Relaxed point defects in Sc6Zr21C26 (Fm-3m)

Each is one defect in a periodic cell, named by the atoms that it adds and removes. Nearby atoms may have rearranged, and its site needn't be the most stable one. Unless it was free, the lattice is the bulk crystal's, which may come from another functional.

One interstitial H atom (C26HSc6Zr21), relaxed in r2SCAN with the lattice free:
54
Lattice="7.0539 0 -7.0539 -7.0539 -7.0539 0 0 7.0539 -7.0539" pbc="T T T"
Zr 2.337 2.334 -11.781
Zr 4.722 4.72 -11.781
Sc 0.002 0 -11.685
C -2.346 -2.348 -9.41
Zr 0.002 -2.349 -9.41
Zr -2.347 0 -9.41
C 0.002 0 -9.401
Zr 2.351 0 -9.41
C -2.346 2.349 -9.41
Zr 0.002 2.349 -9.41
C 2.351 2.349 -9.41
Zr 4.722 2.334 -9.395
Zr 2.337 4.72 -9.395
Sc 0.002 -4.624 -7.061
Zr -2.347 -2.349 -7.061
C 0.002 -2.34 -7.061
Zr 2.351 -2.349 -7.061
Sc -4.622 0 -7.061
C -2.338 0 -7.061
Zr 0.002 0 -7.061
C 2.343 0 -7.061
Sc 4.627 0 -7.061
Zr -2.347 2.349 -7.061
C 0.002 2.34 -7.061
Zr 2.351 2.349 -7.061
C 4.714 2.343 -7.061
Sc 0.002 4.625 -7.061
C 2.345 4.712 -7.061
Zr -2.332 -4.72 -4.727
C 0.002 -4.711 -4.719
Zr -4.717 -2.334 -4.727
C -2.346 -2.348 -4.713
Zr 0.002 -2.349 -4.712
C 2.351 -2.348 -4.713
C -4.709 0 -4.719
Zr -2.347 0 -4.712
C 0.002 0 -4.721
Zr 2.351 0 -4.712
C 4.714 0 -4.719
C -2.346 2.349 -4.713
Zr 0.002 2.349 -4.712
C 2.351 2.349 -4.713
C 0.002 4.712 -4.719
C -4.703 -2.348 -2.356
Sc 0.002 0 -2.437
Zr -4.717 -4.72 -2.341
Zr -2.332 -2.334 -2.341
C 0.002 -2.342 -2.35
C -2.34 0 -2.35
C 2.345 0 -2.35
C 0.002 2.343 -2.35
C -4.709 -4.711 -0.007
C -2.34 -2.342 -0.007
H 0.002 0 -0.007
